Relaxed structures: AgHg2InS4

In AgHg2InS4, a fraction x of the S atoms was replaced by Se. Every composition used one cell of 8 atoms with 4 of these sites, and the atoms and the lattice relaxed.

AgHg2InS4 (Cm), relaxed in GAM (VASP):
{"group": "Cm", "cell": {"a": 15.614, "b": 4.233, "c": 7.435, "beta": 116.92}, "sites": [["Ag", "2a", 0.0002, 0, 0.9937], ["Hg", "2a", 0.2444, 0.5, 0.4214], ["Hg", "2a", 0.2485, 0, 0.8964], ["In", "2a", 0.4967, 0, 0.4728], ["S", "2a", 0.0512, 0, 0.6934], ["S", "2a", 0.0605, 0.5, 0.2249], ["S", "2a", 0.3113, 0.5, 0.8065], ["S", "2a", 0.3152, 0, 0.3034]]}

AgHg2InS4 (Cm), relaxed in HISS+SOC (our DFT code):
{"group": "Cm", "cell": {"a": 15.123, "b": 4.11, "c": 7.188, "beta": 117.11}, "sites": [["Ag", "2a", 0.498, 0.5, 0.9936], ["Hg", "2a", 0.2462, 0, 0.8968], ["Hg", "2a", 0.2474, 0.5, 0.4221], ["In", "2a", 0.4982, 0, 0.4729], ["S", "2a", 0.0524, 0, 0.6981], ["S", "2a", 0.063, 0.5, 0.2219], ["S", "2a", 0.3093, 0.5, 0.8061], ["S", "2a", 0.3135, 0, 0.3009]]}

AgHg2InS4 (Cm), relaxed in LDA (CP2K):
{"group": "Cm", "cell": {"a": 14.965, "b": 4.082, "c": 7.053, "beta": 116.91}, "sites": [["Ag", "2a", 0.0011, 0, 0.0041], ["Hg", "2a", 0.2387, 0, 0.8803], ["Hg", "2a", 0.2521, 0.5, 0.429], ["In", "2a", 0.4961, 0, 0.4676], ["S", "2a", 0.0483, 0, 0.704], ["S", "2a", 0.0649, 0.5, 0.215], ["S", "2a", 0.3105, 0, 0.2939], ["S", "2a", 0.3164, 0.5, 0.8186]]}

AgHg2InSeS3 (Cm), relaxed in r2SCAN (our DFT code):
{"group": "Cm", "cell": {"a": 15.317, "b": 4.203, "c": 7.283, "beta": 116.71}, "sites": [["Ag", "2a", 0.4966, 0.5, 0.0231], ["Hg", "2a", 0.2439, 0, 0.8785], ["Hg", "2a", 0.2532, 0.5, 0.4232], ["In", "2a", 0.4947, 0, 0.4618], ["S", "2a", 0.0663, 0.5, 0.2221], ["S", "2a", 0.3115, 0, 0.289], ["S", "2a", 0.3142, 0.5, 0.8073], ["Se", "2a", 0.0478, 0, 0.7077]]}

AgHg2InSeS3 (Cm), relaxed in PBEsol (our DFT code):
{"group": "Cm", "cell": {"a": 15.18, "b": 4.168, "c": 7.201, "beta": 116.91}, "sites": [["Ag", "2a", 0.497, 0.5, 0.0244], ["Hg", "2a", 0.2437, 0, 0.8783], ["Hg", "2a", 0.2538, 0.5, 0.4231], ["In", "2a", 0.4947, 0, 0.461], ["S", "2a", 0.066, 0.5, 0.2175], ["S", "2a", 0.3098, 0, 0.2873], ["S", "2a", 0.3154, 0.5, 0.8091], ["Se", "2a", 0.0476, 0, 0.7119]]}

AgHg2InSeS3 (Cm), relaxed in HISS+SOC (our DFT code):
{"group": "Cm", "cell": {"a": 15.21, "b": 4.171, "c": 7.247, "beta": 116.79}, "sites": [["Ag", "2a", 0.4954, 0.5, 0.0122], ["Hg", "2a", 0.2489, 0, 0.891], ["Hg", "2a", 0.2493, 0.5, 0.4191], ["In", "2a", 0.4958, 0, 0.465], ["S", "2a", 0.0651, 0.5, 0.2235], ["S", "2a", 0.31, 0.5, 0.8013], ["S", "2a", 0.3122, 0, 0.2938], ["Se", "2a", 0.0513, 0, 0.7065]]}

AgHg2InSe2S2 (Cm), relaxed in r2SCAN (our DFT code):
{"group": "Cm", "cell": {"a": 15.585, "b": 4.248, "c": 7.306, "beta": 116.87}, "sites": [["Ag", "2a", 0.0067, 0, 0.9932], ["Hg", "2a", 0.2288, 0, 0.873], ["Hg", "2a", 0.2601, 0.5, 0.4397], ["In", "2a", 0.4913, 0, 0.4629], ["S", "2a", 0.0435, 0, 0.687], ["S", "2a", 0.3123, 0, 0.3017], ["Se", "2a", 0.0691, 0.5, 0.2208], ["Se", "2a", 0.3164, 0.5, 0.8344]]}

AgHg2InSe2S2 (Cm), relaxed in PBEsol (our DFT code):
{"group": "Cm", "cell": {"a": 15.447, "b": 4.222, "c": 7.227, "beta": 117.05}, "sites": [["Ag", "2a", 0.0058, 0, 0.9919], ["Hg", "2a", 0.2308, 0, 0.8792], ["Hg", "2a", 0.259, 0.5, 0.4362], ["In", "2a", 0.4922, 0, 0.4647], ["S", "2a", 0.0449, 0, 0.6924], ["S", "2a", 0.3109, 0, 0.3004], ["Se", "2a", 0.0676, 0.5, 0.2147], ["Se", "2a", 0.3169, 0.5, 0.8331]]}

AgHg2InSe2S2 (Cm), relaxed in GAM (VASP):
{"group": "Cm", "cell": {"a": 16.033, "b": 4.359, "c": 7.589, "beta": 116.65}, "sites": [["Ag", "2a", 0.4937, 0.5, 0.0118], ["Hg", "2a", 0.2467, 0, 0.5703], ["Hg", "2a", 0.2645, 0.5, 0.1154], ["In", "2a", 0.0081, 0.5, 0.5301], ["S", "2a", 0.1834, 0.5, 0.6907], ["S", "2a", 0.454, 0.5, 0.315], ["Se", "2a", 0.1859, 0, 0.177], ["Se", "2a", 0.4356, 0, 0.7772]]}

AgHg2InSe2S2 (Cm), relaxed in HISS+SOC (our DFT code):
{"group": "Cm", "cell": {"a": 15.44, "b": 4.216, "c": 7.29, "beta": 116.99}, "sites": [["Ag", "2a", 0.004, 0, 0.9843], ["Hg", "2a", 0.236, 0, 0.8917], ["Hg", "2a", 0.254, 0.5, 0.4307], ["In", "2a", 0.494, 0, 0.4688], ["S", "2a", 0.0482, 0, 0.6875], ["S", "2a", 0.3137, 0, 0.3069], ["Se", "2a", 0.066, 0.5, 0.2193], ["Se", "2a", 0.3121, 0.5, 0.8232]]}

AgHg2InSe2S2 (Cm), relaxed in LDA (CP2K):
{"group": "Cm", "cell": {"a": 15.307, "b": 4.187, "c": 7.158, "beta": 116.84}, "sites": [["Ag", "2a", 0.0054, 0, 0.9931], ["Hg", "2a", 0.2295, 0, 0.879], ["Hg", "2a", 0.2601, 0.5, 0.4372], ["In", "2a", 0.4923, 0, 0.4637], ["S", "2a", 0.0439, 0, 0.6921], ["S", "2a", 0.3107, 0, 0.2988], ["Se", "2a", 0.069, 0.5, 0.2142], ["Se", "2a", 0.3172, 0.5, 0.8344]]}

AgHg2InSe3S (Cm), relaxed in r2SCAN (our DFT code):
{"group": "Cm", "cell": {"a": 15.659, "b": 4.305, "c": 7.383, "beta": 116.33}, "sites": [["Ag", "2a", 0.4998, 0.5, 0.0136], ["Hg", "2a", 0.234, 0, 0.8777], ["Hg", "2a", 0.2611, 0.5, 0.4299], ["In", "2a", 0.492, 0, 0.4587], ["S", "2a", 0.3132, 0, 0.2947], ["Se", "2a", 0.0431, 0, 0.6976], ["Se", "2a", 0.0708, 0.5, 0.2201], ["Se", "2a", 0.3141, 0.5, 0.8201]]}

AgHg2InSe3S (Cm), relaxed in PBEsol (our DFT code):
{"group": "Cm", "cell": {"a": 15.521, "b": 4.275, "c": 7.306, "beta": 116.55}, "sites": [["Ag", "2a", 0.0005, 0, 0.9859], ["Hg", "2a", 0.2386, 0, 0.572], ["Hg", "2a", 0.2652, 0.5, 0.1194], ["In", "2a", 0.0075, 0.5, 0.5409], ["S", "2a", 0.1884, 0.5, 0.7071], ["Se", "2a", 0.1853, 0, 0.18], ["Se", "2a", 0.4298, 0, 0.7845], ["Se", "2a", 0.4567, 0.5, 0.2977]]}

AgHg2InSe3S (Cm), relaxed in HISS+SOC (our DFT code):
{"group": "Cm", "cell": {"a": 15.509, "b": 4.279, "c": 7.359, "beta": 116.47}, "sites": [["Ag", "2a", 0.4998, 0.5, 0], ["Hg", "2a", 0.2423, 0, 0.8968], ["Hg", "2a", 0.2536, 0.5, 0.4245], ["In", "2a", 0.4929, 0, 0.4629], ["S", "2a", 0.3132, 0, 0.3011], ["Se", "2a", 0.0485, 0, 0.6956], ["Se", "2a", 0.0668, 0.5, 0.2179], ["Se", "2a", 0.3111, 0.5, 0.8136]]}

AgHg2InSe4 (Cm), relaxed in r2SCAN (our DFT code):
{"group": "Cm", "cell": {"a": 15.895, "b": 4.325, "c": 7.508, "beta": 116.84}, "sites": [["Ag", "2a", 0.4983, 0.5, 0.9881], ["Hg", "2a", 0.2439, 0, 0.5666], ["Hg", "2a", 0.2651, 0.5, 0.1329], ["In", "2a", 0.0051, 0.5, 0.5344], ["Se", "2a", 0.1839, 0, 0.1805], ["Se", "2a", 0.1899, 0.5, 0.7104], ["Se", "2a", 0.4322, 0, 0.777], ["Se", "2a", 0.4536, 0.5, 0.2975]]}

AgHg2InSe4 (Cm), relaxed in PBEsol (our DFT code):
{"group": "Cm", "cell": {"a": 15.744, "b": 4.299, "c": 7.423, "beta": 116.95}, "sites": [["Ag", "2a", 0.0017, 0, 0.0115], ["Hg", "2a", 0.2357, 0, 0.87], ["Hg", "2a", 0.2559, 0.5, 0.4324], ["In", "2a", 0.4953, 0, 0.4658], ["Se", "2a", 0.0468, 0, 0.7065], ["Se", "2a", 0.0671, 0.5, 0.2172], ["Se", "2a", 0.3086, 0, 0.2886], ["Se", "2a", 0.317, 0.5, 0.8206]]}

AgHg2InSe4 (Cm), relaxed in HISS+SOC (our DFT code):
{"group": "Cm", "cell": {"a": 15.774, "b": 4.298, "c": 7.471, "beta": 116.97}, "sites": [["Ag", "2a", 0.4996, 0.5, 0.9993], ["Hg", "2a", 0.2498, 0, 0.5729], ["Hg", "2a", 0.2585, 0.5, 0.1164], ["In", "2a", 0.0034, 0.5, 0.5306], ["Se", "2a", 0.1876, 0, 0.1877], ["Se", "2a", 0.1889, 0.5, 0.7033], ["Se", "2a", 0.4349, 0, 0.7785], ["Se", "2a", 0.4492, 0.5, 0.2988]]}
